Relaxed crystal structures

Co2As2O7 (P-31m), relaxed in r2SCAN+U:
{"group": "P-31m", "cell": {"a": 5.049, "c": 6.751}, "sites": [["Co", "2c", "1/3", "2/3", 0], ["As", "2e", 0, 0, 0.2469], ["O", "1b", 0, 0, 0.5], ["O", "6k", 0.3206, 0, 0.1774]]}

Co2As2O7 (C2/m), relaxed in r2SCAN+U:
{"group": "C2/m", "cell": {"a": 10.132, "b": 2.831, "c": 7.923, "beta": 89.48}, "sites": [["Co", "4i", 0.1876, 0, 0.3459], ["As", "4i", 0.9191, 0, 0.195], ["O", "2a", 0, 0, 0], ["O", "4i", 0.3123, 0, 0.1338], ["O", "4i", 0.5323, 0, 0.2765], ["O", "4i", 0.827, 0, 0.3926]]}

Co2As2O7 (P1), relaxed in r2SCAN+U:
{"group": "P1", "cell": {"a": 4.929, "b": 4.987, "c": 6.775, "alpha": 87.1, "beta": 85.5, "gamma": 60.93}, "sites": [["Co", "1a", 0, 0, 0], ["Co", "1a", 0.3582, 0.3343, 0.7253], ["As", "1a", 0.0468, 0.0027, 0.5054], ["As", "1a", 0.6682, 0.6572, 0.0274], ["O", "1a", 0.0767, 0.6586, 0.5655], ["O", "1a", 0.0817, 0.0158, 0.2492], ["O", "1a", 0.3513, 0.0339, 0.5731], ["O", "1a", 0.3657, 0.6376, 0.9112], ["O", "1a", 0.6535, 0.996, 0.9075], ["O", "1a", 0.6999, 0.3079, 0.5661], ["O", "1a", 0.9974, 0.3608, 0.8943]]}

Co2As2O7 (R3), no spin, relaxed in r2SCAN+U:
{"group": "R3", "cell": {"a": 4.728, "c": 21.082}, "sites": [["Co", "3a", 0, 0, 0.332], ["Co", "3a", 0, 0, 0.6658], ["As", "3a", 0, 0, 0.0827], ["As", "3a", 0, 0, 0.9081], ["O", "3a", 0, 0, 0.1592], ["O", "9b", 0.3436, -0.0006, 0.0516], ["O", "9b", 0.3418, 0.3404, 0.9493]]}

Co2As2O7 (P1), relaxed in r2SCAN+U:
{"group": "P1", "cell": {"a": 4.674, "b": 5.154, "c": 5.931, "alpha": 91.69, "beta": 104.79, "gamma": 101.04}, "sites": [["Co", "1a", 0, 0, 0], ["Co", "1a", 0.0323, 0.4778, 0.7342], ["As", "1a", 0.364, 0.0211, 0.5804], ["As", "1a", 0.6827, 0.4243, 0.1745], ["O", "1a", 0.2364, 0.8622, 0.8142], ["O", "1a", 0.2756, 0.3353, 0.6021], ["O", "1a", 0.3009, 0.3523, 0.0613], ["O", "1a", 0.754, 0.1289, 0.7346], ["O", "1a", 0.7873, 0.5924, 0.4363], ["O", "1a", 0.7952, 0.1281, 0.1968], ["O", "1a", 0.8329, 0.6127, 0.9803]]}

Co2As2O7 (Amm2), relaxed in r2SCAN+U:
{"group": "Amm2", "cell": {"a": 7.019, "b": 8.649, "c": 4.875}, "sites": [["Co", "4d", 0, 0.1671, 0], ["As", "4c", 0.2565, 0, 0.4915], ["O", "2b", 0.5, 0, 0.4995], ["O", "4c", 0.1896, 0, 0.16], ["O", "8f", 0.1854, 0.1618, 0.6516]]}

Co2As2O7 (P-31m), relaxed in PBE+U:
{"group": "P-31m", "cell": {"a": 5.113, "c": 6.825}, "sites": [["Co", "2c", "1/3", "2/3", 0], ["As", "2e", 0, 0, 0.246], ["O", "1b", 0, 0, 0.5], ["O", "6k", 0.3219, 0, 0.1778]]}
